Relaxed structures from a DFT study of these cases:
- MoF6 adsorbed on a full inhibitor layer of pyridine (bound by pyridine → C5H4N* + ½ H2; 4.5 per nm²) on bare TiN(100)
- the reaction MoF6 → MoF5* + F* at a full inhibitor layer of pyridine (bound by pyridine → C5H4N* + ½ H2; 4.5 per nm²) on bare TiN(100)
- the reaction [C5H4N]* + MoF6 → F* + [C5H4N]MoF5* at a full inhibitor layer of pyridine (bound by pyridine → C5H4N* + ½ H2; 4.5 per nm²) on bare TiN(100)
- MoF6 adsorbed on a full inhibitor layer of pyridine (bound by pyridine → C5H4N* + ½ H2; 4.5 per nm²), less one molecule per cell, on bare TiN(100)
- the reaction MoF6 → MoF5* + F* at a full inhibitor layer of pyridine (bound by pyridine → C5H4N* + ½ H2; 4.5 per nm²), less one molecule per cell, on bare TiN(100)
- the reaction MoF6 → MoF6* (between the inhibitors) at a full inhibitor layer of pyridine (bound by pyridine → C5H4N* + ½ H2; 4.5 per nm²), less one molecule per cell, on bare TiN(100)
- the reaction [C5H4N]* + MoF6 → F* + [C5H4N]MoF5* at a full inhibitor layer of pyridine (bound by pyridine → C5H4N* + ½ H2; 4.5 per nm²), less one molecule per cell, on bare TiN(100)

They can include metastable forms and reference structures, such as a clean host or a free molecule. Learned potentials proposed many of the starting structures, and made any amorphous part.

A slab (C40F6H32MoN88Ti80), relaxed in r2SCAN+rVV10 with the first 80 atoms held:
247
Lattice="13.3585 0 0 0 13.3585 0 0 0 27.5" pbc="T T F"
N 0 0 6
N 6.679 0 6
Ti 4.676 0.668 6
Ti 11.355 0.668 6
N 2.672 1.336 6
N 9.351 1.336 6
Ti 0.668 2.004 6
Ti 7.347 2.004 6
N 5.343 2.672 6
N 12.023 2.672 6
Ti 3.34 3.34 6
Ti 10.019 3.34 6
N 1.336 4.008 6
N 8.015 4.008 6
Ti 6.011 4.676 6
Ti 12.691 4.676 6
N 4.008 5.343 6
N 10.687 5.343 6
Ti 2.004 6.011 6
Ti 8.683 6.011 6
N 0 6.679 6
N 6.679 6.679 6
Ti 4.676 7.347 6
Ti 11.355 7.347 6
N 2.672 8.015 6
N 9.351 8.015 6
Ti 0.668 8.683 6
Ti 7.347 8.683 6
N 5.343 9.351 6
N 12.023 9.351 6
Ti 3.34 10.019 6
Ti 10.019 10.019 6
N 1.336 10.687 6
N 8.015 10.687 6
Ti 6.011 11.355 6
Ti 12.691 11.355 6
N 4.008 12.023 6
N 10.687 12.023 6
Ti 2.004 12.691 6
Ti 8.683 12.691 6
Ti 0 0 8.112
Ti 6.679 0 8.112
N 4.676 0.668 8.112
N 11.355 0.668 8.112
Ti 2.672 1.336 8.112
Ti 9.351 1.336 8.112
N 0.668 2.004 8.112
N 7.347 2.004 8.112
Ti 5.343 2.672 8.112
Ti 12.023 2.672 8.112
N 3.34 3.34 8.112
N 10.019 3.34 8.112
Ti 1.336 4.008 8.112
Ti 8.015 4.008 8.112
N 6.011 4.676 8.112
N 12.691 4.676 8.112
Ti 4.008 5.343 8.112
Ti 10.687 5.343 8.112
N 2.004 6.011 8.112
N 8.683 6.011 8.112
Ti 0 6.679 8.112
Ti 6.679 6.679 8.112
N 4.676 7.347 8.112
N 11.355 7.347 8.112
Ti 2.672 8.015 8.112
Ti 9.351 8.015 8.112
N 0.668 8.683 8.112
N 7.347 8.683 8.112
Ti 5.343 9.351 8.112
Ti 12.023 9.351 8.112
N 3.34 10.019 8.112
N 10.019 10.019 8.112
Ti 1.336 10.687 8.112
Ti 8.015 10.687 8.112
N 6.011 11.355 8.112
N 12.691 11.355 8.112
Ti 4.008 12.023 8.112
Ti 10.687 12.023 8.112
N 2.004 12.691 8.112
N 8.683 12.691 8.112
Ti 4.677 0.658 10.226
Ti 11.371 0.676 10.22
N 9.347 1.34 10.243
Ti 0.668 1.996 10.247
Ti 7.329 2.018 10.222
N 12.025 2.68 10.239
Ti 3.326 3.314 10.25
Ti 10.016 3.353 10.228
Ti 6.009 4.678 10.227
Ti 12.711 4.665 10.215
N 10.681 5.36 10.243
Ti 2.006 6.033 10.249
Ti 8.651 6.04 10.234
N 0.001 6.68 10.208
Ti 11.369 7.378 10.239
N 2.678 8.006 10.229
Ti 0.712 8.67 10.249
Ti 3.34 9.982 10.238
Ti 10.02 10.033 10.244
N 1.342 10.679 10.237
Ti 6.012 11.35 10.24
Ti 12.688 11.344 10.239
N 10.689 12.033 10.241
Ti 2.001 12.686 10.243
Ti 8.677 12.672 10.227
N 6.683 13.357 10.241
N 2.67 1.321 10.256
N 5.332 2.667 10.252
N 1.34 4.008 10.264
N 8.012 4.024 10.255
N 3.999 5.333 10.261
N 6.667 6.681 10.251
Ti 4.656 7.355 10.255
N 9.35 8.031 10.262
Ti 7.33 8.691 10.251
N 5.337 9.351 10.276
N 12.037 9.354 10.273
N 8.015 10.68 10.257
N 4.008 12.008 10.253
N 0.002 13.354 10.255
N 4.691 0.656 12.225
Ti 9.353 1.369 12.23
N 12.666 4.712 12.244
Ti 10.666 5.349 12.227
N 12.687 11.373 12.224
N 11.335 0.732 12.251
N 0.677 1.96 12.322
N 7.382 2.052 12.252
N 5.98 4.65 12.254
Ti 4.007 5.29 12.342
N 8.708 6.045 12.309
Ti 13.321 6.674 12.345
N 4.663 7.33 12.292
N 0.716 8.642 12.257
N 7.312 8.65 12.275
N 10.071 10.054 12.309
N 1.98 12.649 12.305
Ti 6.722 -0.001 12.398
Ti 5.333 2.619 12.378
Ti 12.006 2.704 12.407
N 3.322 3.297 12.397
N 10.008 3.362 12.407
Ti 1.325 3.963 12.382
Ti 7.97 4.053 12.382
N 2.021 6.013 12.368
N 11.341 7.36 12.39
Ti 9.388 8.031 12.379
Ti 12.053 9.397 12.409
N 3.329 9.979 12.395
Ti 1.411 10.653 12.387
Ti 8.01 10.679 12.419
N 6.023 11.367 12.375
Ti 10.666 12.042 12.407
Ti 4.039 12.051 12.362
N 8.687 12.705 12.396
Ti 13.332 13.347 12.386
Ti 2.666 1.299 12.452
Ti 6.659 6.699 12.451
Ti 5.308 9.344 12.504
Ti 2.605 7.873 12.956
F 5.458 9.39 14.319
C 6.611 0.839 14.4
N 5.801 1.94 14.436
C 12.68 3.191 14.442
N 0.598 3.685 14.427
N 7.545 4.773 14.442
F 4.135 5.093 14.352
C 0.131 6.864 14.446
N 9.086 8.739 14.441
C 8.331 9.883 14.447
N 12.824 9.888 14.444
C 0.725 10.404 14.399
C 11.288 12.587 14.424
N 3.821 12.69 14.4
C 3.132 0.51 14.488
C 6.875 6.031 14.524
N 12.54 13.138 14.453
F 3.773 7.559 14.598
N 1.286 7.494 14.764
H 11.7 5.958 15.194
H 8.739 3.349 15.289
H 4.878 11.157 15.294
H 4.844 3.369 15.548
C 8.226 4.295 15.456
H 2.234 4.422 15.457
C 12.6 6.506 15.455
H 10.112 7.295 15.494
C 4.34 12.083 15.477
H 7.988 13.025 15.525
C 13.049 0.233 15.6
C 7.295 0.491 15.563
H 0.692 0.636 15.551
C 5.558 2.562 15.589
C 1.235 4.015 15.554
C 9.518 8.196 15.583
H 11.157 9.506 15.57
C 12.169 9.862 15.605
C 1.326 10.822 15.584
H 2.33 11.205 15.551
H 9.587 12.079 15.597
C 10.555 12.556 15.609
H 11.021 2.717 15.713
C 12.036 3.1 15.676
H 6.948 7.851 15.746
C 7.902 10.363 15.688
H 7.195 11.182 15.714
C 2.932 1.029 15.769
Mo 4.887 6.342 15.794
C 7.058 6.77 15.757
H 2.403 1.967 15.882
C 1.564 7.785 16.041
H 2.494 8.296 16.243
C 8.341 4.949 16.705
F 3.231 5.896 16.687
C 12.351 0.214 16.797
C 7.103 1.183 16.753
C 6.182 2.216 16.779
C 0.644 3.88 16.801
C 7.79 6.188 16.833
C 12.883 6.793 16.78
F 4.945 7.913 16.845
C 9.258 8.757 16.824
C 12.716 10.289 16.801
C 0.654 10.771 16.794
C 4.161 12.583 16.755
C 11.065 13.063 16.798
C 3.426 0.393 16.901
C 12.691 3.433 16.858
F 5.461 4.968 16.906
C 8.389 9.835 16.878
C 0.705 7.452 17.075
H 8.887 4.473 17.51
H 7.654 0.908 17.648
H 12.198 6.5 17.572
H 4.589 12.061 17.602
H 12.818 0.609 17.69
H 5.962 2.779 17.674
H 1.202 4.173 17.681
H 9.693 8.319 17.713
H 12.117 10.244 17.702
H 1.134 11.114 17.705
H 10.476 13.032 17.71
H 12.182 3.34 17.812
H 7.891 6.745 17.757
H 8.091 10.259 17.832
H 3.264 0.825 17.883
H 0.983 7.706 18.09

A slab (C40F6H32MoN88Ti80, net moment 2.6 μB), relaxed in r2SCAN+rVV10 with the first 80 atoms held:
247
Lattice="13.3585 0 0 0 13.3585 0 0 0 27.5" pbc="T T F"
N 0 0 6
N 6.679 0 6
Ti 4.676 0.668 6
Ti 11.355 0.668 6
N 2.672 1.336 6
N 9.351 1.336 6
Ti 0.668 2.004 6
Ti 7.347 2.004 6
N 5.343 2.672 6
N 12.023 2.672 6
Ti 3.34 3.34 6
Ti 10.019 3.34 6
N 1.336 4.008 6
N 8.015 4.008 6
Ti 6.011 4.676 6
Ti 12.691 4.676 6
N 4.008 5.343 6
N 10.687 5.343 6
Ti 2.004 6.011 6
Ti 8.683 6.011 6
N 0 6.679 6
N 6.679 6.679 6
Ti 4.676 7.347 6
Ti 11.355 7.347 6
N 2.672 8.015 6
N 9.351 8.015 6
Ti 0.668 8.683 6
Ti 7.347 8.683 6
N 5.343 9.351 6
N 12.023 9.351 6
Ti 3.34 10.019 6
Ti 10.019 10.019 6
N 1.336 10.687 6
N 8.015 10.687 6
Ti 6.011 11.355 6
Ti 12.691 11.355 6
N 4.008 12.023 6
N 10.687 12.023 6
Ti 2.004 12.691 6
Ti 8.683 12.691 6
Ti 0 0 8.112
Ti 6.679 0 8.112
N 4.676 0.668 8.112
N 11.355 0.668 8.112
Ti 2.672 1.336 8.112
Ti 9.351 1.336 8.112
N 0.668 2.004 8.112
N 7.347 2.004 8.112
Ti 5.343 2.672 8.112
Ti 12.023 2.672 8.112
N 3.34 3.34 8.112
N 10.019 3.34 8.112
Ti 1.336 4.008 8.112
Ti 8.015 4.008 8.112
N 6.011 4.676 8.112
N 12.691 4.676 8.112
Ti 4.008 5.343 8.112
Ti 10.687 5.343 8.112
N 2.004 6.011 8.112
N 8.683 6.011 8.112
Ti 0 6.679 8.112
Ti 6.679 6.679 8.112
N 4.676 7.347 8.112
N 11.355 7.347 8.112
Ti 2.672 8.015 8.112
Ti 9.351 8.015 8.112
N 0.668 8.683 8.112
N 7.347 8.683 8.112
Ti 5.343 9.351 8.112
Ti 12.023 9.351 8.112
N 3.34 10.019 8.112
N 10.019 10.019 8.112
Ti 1.336 10.687 8.112
Ti 8.015 10.687 8.112
N 6.011 11.355 8.112
N 12.691 11.355 8.112
Ti 4.008 12.023 8.112
Ti 10.687 12.023 8.112
N 2.004 12.691 8.112
N 8.683 12.691 8.112
Ti 4.676 0.659 10.235
Ti 11.373 0.672 10.214
N 9.347 1.336 10.24
Ti 0.674 1.995 10.25
Ti 7.327 2.01 10.217
N 12.029 2.678 10.233
Ti 10.02 3.347 10.222
N 8.013 4.019 10.241
Ti 6 4.676 10.241
Ti 12.718 4.664 10.211
N 10.688 5.357 10.232
Ti 8.661 6.042 10.215
N 0.002 6.68 10.203
N 6.665 6.679 10.242
Ti 11.37 7.38 10.228
N 2.678 8.007 10.223
Ti 0.716 8.671 10.246
Ti 7.326 8.696 10.247
Ti 3.338 9.979 10.247
Ti 10.017 10.034 10.238
N 1.341 10.68 10.243
Ti 12.689 11.344 10.238
Ti 6.008 11.352 10.249
N 10.686 12.032 10.239
Ti 2.002 12.686 10.246
Ti 8.671 12.671 10.228
N 6.68 13.355 10.25
N 2.673 1.324 10.261
N 5.333 2.669 10.252
Ti 3.328 3.323 10.26
N 1.344 4.009 10.27
N 4 5.337 10.282
Ti 2.013 6.036 10.261
Ti 4.648 7.351 10.262
N 9.349 8.033 10.253
N 5.334 9.349 10.282
N 12.037 9.355 10.267
N 8.012 10.681 10.259
N 4.007 12.007 10.259
N 0.003 13.355 10.256
N 4.69 0.659 12.235
N 11.337 0.73 12.242
Ti 9.356 1.356 12.227
N 7.39 2.043 12.249
N 12.668 4.708 12.234
Ti 10.671 5.354 12.211
N 12.68 11.376 12.221
N 0.682 1.958 12.32
Ti 8.024 4.019 12.343
N 5.987 4.645 12.279
N 8.722 6.044 12.259
Ti 13.322 6.666 12.335
N 4.671 7.326 12.335
N 0.703 8.644 12.266
N 7.313 8.65 12.264
N 10.064 10.049 12.31
N 1.976 12.652 12.311
Ti 6.71 0.014 12.425
Ti 5.339 2.649 12.377
Ti 11.995 2.703 12.396
N 3.325 3.309 12.415
N 10.017 3.356 12.405
Ti 1.327 3.954 12.391
Ti 4.009 5.331 12.401
N 2.013 6.034 12.382
Ti 6.698 6.672 12.384
N 11.335 7.359 12.367
Ti 9.387 8.035 12.366
Ti 12.042 9.39 12.398
N 3.317 9.973 12.405
Ti 1.391 10.66 12.397
Ti 8.004 10.678 12.425
N 6.019 11.367 12.384
Ti 4.034 12.038 12.369
Ti 10.665 12.04 12.4
N 8.682 12.703 12.4
Ti 13.331 13.352 12.388
Ti 2.677 1.294 12.464
Ti 5.306 9.313 12.515
Ti 2.536 7.915 13.034
F 5.487 9.356 14.329
C 6.546 0.887 14.437
N 5.805 2.037 14.426
C 12.652 3.179 14.429
N 0.575 3.658 14.422
N 7.785 4.758 14.402
F 4.058 5.26 14.416
C 7.11 5.956 14.406
C 0.001 6.819 14.436
N 9.041 8.691 14.432
N 12.756 9.887 14.428
C 0.658 10.408 14.409
C 11.26 12.619 14.411
N 3.801 12.656 14.409
C 3.145 0.495 14.499
C 8.32 9.855 14.45
N 12.521 13.149 14.459
F 3.57 7.813 14.692
N 1.109 7.5 14.8
H 11.567 5.852 15.097
H 4.796 11.079 15.299
H 8.836 3.323 15.438
C 12.428 6.443 15.397
C 5.579 2.724 15.55
H 4.956 3.602 15.463
H 2.218 4.347 15.459
C 8.312 4.271 15.527
H 9.955 7.158 15.465
H 11.051 9.502 15.504
C 4.287 12.02 15.484
H 9.505 12.19 15.536
C 13.013 0.247 15.612
C 7.144 0.518 15.642
H 0.665 0.634 15.584
C 1.208 3.973 15.554
C 6.908 6.589 15.633
H 6.486 7.603 15.627
C 9.399 8.082 15.568
C 12.059 9.873 15.565
C 1.215 10.853 15.605
H 2.216 11.249 15.599
C 10.49 12.63 15.573
H 10.985 2.71 15.687
C 12 3.092 15.657
C 7.874 10.312 15.693
H 7.191 11.152 15.724
H 7.774 13.001 15.661
C 2.968 1.02 15.782
H 2.474 1.976 15.898
Mo 4.449 6.478 16.083
C 1.292 7.837 16.081
H 2.184 8.395 16.323
C 12.618 6.77 16.73
C 12.286 0.251 16.793
C 6.944 1.245 16.81
C 6.12 2.357 16.772
C 12.646 3.429 16.843
C 0.603 3.861 16.797
C 8.189 4.905 16.757
F 2.752 5.951 16.801
C 7.449 6.07 16.818
C 9.096 8.594 16.818
C 12.567 10.328 16.769
C 0.501 10.821 16.792
C 4.121 12.52 16.764
C 10.985 13.139 16.768
C 3.44 0.362 16.911
C 8.281 9.715 16.879
C 0.385 7.498 17.072
F 5.084 5.079 17.246
F 4.761 7.916 17.307
H 11.903 6.465 17.488
H 5.907 2.968 17.638
H 8.622 4.455 17.641
H 4.518 11.973 17.61
H 12.741 0.643 17.693
H 7.418 0.938 17.737
H 1.157 4.157 17.677
H 9.449 8.088 17.707
H 11.942 10.294 17.653
H 0.947 11.186 17.712
H 10.373 13.141 17.665
H 12.126 3.35 17.793
H 7.269 6.575 17.758
H 7.953 10.108 17.836
H 3.299 0.801 17.894
H 0.591 7.789 18.094

A slab (C40F6H32MoN88Ti80), relaxed in r2SCAN+rVV10 with the first 80 atoms held:
247
Lattice="13.3585 0 0 0 13.3585 0 0 0 27.5" pbc="T T F"
N 0 0 6
N 6.679 0 6
Ti 4.676 0.668 6
Ti 11.355 0.668 6
N 2.672 1.336 6
N 9.351 1.336 6
Ti 0.668 2.004 6
Ti 7.347 2.004 6
N 5.343 2.672 6
N 12.023 2.672 6
Ti 3.34 3.34 6
Ti 10.019 3.34 6
N 1.336 4.008 6
N 8.015 4.008 6
Ti 6.011 4.676 6
Ti 12.691 4.676 6
N 4.008 5.343 6
N 10.687 5.343 6
Ti 2.004 6.011 6
Ti 8.683 6.011 6
N 0 6.679 6
N 6.679 6.679 6
Ti 4.676 7.347 6
Ti 11.355 7.347 6
N 2.672 8.015 6
N 9.351 8.015 6
Ti 0.668 8.683 6
Ti 7.347 8.683 6
N 5.343 9.351 6
N 12.023 9.351 6
Ti 3.34 10.019 6
Ti 10.019 10.019 6
N 1.336 10.687 6
N 8.015 10.687 6
Ti 6.011 11.355 6
Ti 12.691 11.355 6
N 4.008 12.023 6
N 10.687 12.023 6
Ti 2.004 12.691 6
Ti 8.683 12.691 6
Ti 0 0 8.112
Ti 6.679 0 8.112
N 4.676 0.668 8.112
N 11.355 0.668 8.112
Ti 2.672 1.336 8.112
Ti 9.351 1.336 8.112
N 0.668 2.004 8.112
N 7.347 2.004 8.112
Ti 5.343 2.672 8.112
Ti 12.023 2.672 8.112
N 3.34 3.34 8.112
N 10.019 3.34 8.112
Ti 1.336 4.008 8.112
Ti 8.015 4.008 8.112
N 6.011 4.676 8.112
N 12.691 4.676 8.112
Ti 4.008 5.343 8.112
Ti 10.687 5.343 8.112
N 2.004 6.011 8.112
N 8.683 6.011 8.112
Ti 0 6.679 8.112
Ti 6.679 6.679 8.112
N 4.676 7.347 8.112
N 11.355 7.347 8.112
Ti 2.672 8.015 8.112
Ti 9.351 8.015 8.112
N 0.668 8.683 8.112
N 7.347 8.683 8.112
Ti 5.343 9.351 8.112
Ti 12.023 9.351 8.112
N 3.34 10.019 8.112
N 10.019 10.019 8.112
Ti 1.336 10.687 8.112
Ti 8.015 10.687 8.112
N 6.011 11.355 8.112
N 12.691 11.355 8.112
Ti 4.008 12.023 8.112
Ti 10.687 12.023 8.112
N 2.004 12.691 8.112
N 8.683 12.691 8.112
Ti 4.691 0.606 10.248
Ti 11.366 0.665 10.224
N 2.67 1.321 10.241
Ti 0.64 1.996 10.234
Ti 7.33 2.003 10.225
N 5.337 2.654 10.244
N 12.021 2.678 10.235
Ti 3.341 3.317 10.242
Ti 10.026 3.349 10.23
N 1.34 3.991 10.244
N 8.025 4.014 10.236
Ti 6.033 4.67 10.219
Ti 12.713 4.672 10.219
N 4.009 5.339 10.243
N 10.689 5.358 10.238
Ti 1.976 6.001 10.211
Ti 8.654 6.045 10.22
N 0 6.687 10.235
Ti 4.694 7.359 10.244
Ti 11.372 7.377 10.235
N 2.678 8.007 10.246
N 9.354 8.028 10.232
Ti 0.676 8.688 10.228
Ti 3.348 10.039 10.235
Ti 9.994 10.04 10.247
N 1.334 10.685 10.236
N 8.003 10.691 10.246
Ti 12.681 11.353 10.237
N 4.007 12.012 10.241
N 10.675 12.031 10.244
Ti 8.647 12.642 10.243
N 9.346 1.327 10.255
N 6.678 6.693 10.26
Ti 7.359 8.728 10.263
N 5.343 9.353 10.286
N 12.016 9.362 10.266
Ti 6.005 11.351 10.311
Ti 2.018 12.666 10.254
N 0.006 13.35 10.263
N 6.683 13.354 10.277
Ti 2.664 1.326 12.239
Ti 9.368 1.376 12.239
N 7.395 2.039 12.25
Ti 4.007 5.323 12.224
Ti 10.694 5.346 12.219
N 0.672 8.68 12.224
N 12.679 11.378 12.221
N 4.646 0.639 12.299
N 11.34 0.726 12.26
N 0.673 1.963 12.297
Ti 5.341 2.681 12.344
Ti 8.031 4.023 12.342
N 5.986 4.648 12.283
N 12.684 4.724 12.261
N 2.019 5.954 12.253
N 8.724 6.032 12.257
Ti 9.38 8.016 12.331
N 7.355 8.707 12.346
N 3.299 9.974 12.28
N 5.966 11.372 12.344
Ti 12.028 2.694 12.401
N 3.337 3.326 12.411
N 10.024 3.353 12.405
Ti 1.337 3.992 12.358
Ti 6.666 6.644 12.438
Ti 13.355 6.697 12.414
N 4.667 7.315 12.393
N 11.376 7.35 12.389
Ti 2.668 7.958 12.356
Ti 5.319 9.339 12.389
Ti 12.056 9.384 12.398
N 10.015 10.047 12.36
Ti 1.381 10.667 12.387
Ti 10.624 12.035 12.389
N 2.03 12.674 12.408
N 8.667 12.675 12.438
Ti 13.304 13.344 12.394
Ti 6.712 0.003 12.462
Ti 4.002 12.136 12.869
Ti 8.029 10.55 12.986
N 5.751 2.148 14.377
C 12.711 3.179 14.435
N 0.628 3.693 14.438
N 7.799 4.687 14.407
C 0.791 7.06 14.44
N 2.087 7.502 14.393
N 9.345 8.193 14.437
N 12.778 9.849 14.419
C 0.686 10.352 14.41
F 4.203 10.776 14.372
C 11.198 12.597 14.4
C 6.479 0.991 14.463
H 2.517 1.397 14.453
C 7.062 5.842 14.459
F 5.649 9.063 14.459
N 12.48 13.064 14.479
F 7.018 11.235 14.662
C 8.816 9.402 14.756
C 3.796 13.059 14.946
H 10.201 6.395 14.997
C 2.988 0.799 15.238
H 4.817 3.747 15.291
H 8.851 3.204 15.38
C 9.816 7.345 15.359
H 3.843 7.992 15.359
C 5.413 2.854 15.46
C 8.285 4.121 15.516
H 2.223 4.469 15.497
C 2.819 7.668 15.499
H 11.087 9.408 15.484
H 9.37 12.312 15.458
C 10.397 12.641 15.541
C 1.217 4.061 15.577
C 12.102 9.747 15.565
C 1.29 10.655 15.629
H 2.308 11.01 15.643
C 12.976 0.085 15.657
H 0.649 0.402 15.661
C 6.959 0.639 15.726
H 11.034 2.693 15.672
C 12.038 3.101 15.655
C 6.745 6.357 15.717
C 0.218 6.898 15.699
H 12.541 6.582 15.771
H 6.168 7.268 15.79
H 7.536 13.093 15.836
Mo 5.448 10.555 15.895
N 4.344 12.421 16.032
C 8.794 9.743 16.113
H 8.37 10.682 16.429
C 2.676 1.193 16.534
H 2.012 2.027 16.709
C 5.814 2.489 16.731
C 9.802 7.649 16.706
C 12.231 0.094 16.827
C 12.645 3.488 16.845
C 0.588 3.962 16.81
C 8.049 4.644 16.775
C 2.288 7.473 16.764
F 6.322 9.137 16.847
C 12.652 10.066 16.793
C 0.609 10.5 16.827
C 10.899 13.075 16.761
C 6.627 1.371 16.858
C 7.241 5.769 16.874
C 0.952 7.119 16.859
F 3.968 9.953 16.941
C 9.275 8.876 17.084
F 6.373 11.475 17.272
C 4.053 12.788 17.295
H 10.182 6.936 17.427
C 3.204 0.472 17.588
H 5.509 3.079 17.584
H 8.463 4.155 17.648
H 2.907 7.661 17.631
H 10.265 13.102 17.643
H 1.109 4.28 17.704
H 12.049 9.966 17.687
H 12.696 0.415 17.75
H 6.977 1.05 17.833
H 12.112 3.41 17.788
H 7.016 6.21 17.84
H 0.482 7.005 17.831
H 1.104 10.73 17.765
H 9.221 9.156 18.13
H 4.518 12.206 18.077
H 2.982 0.714 18.62
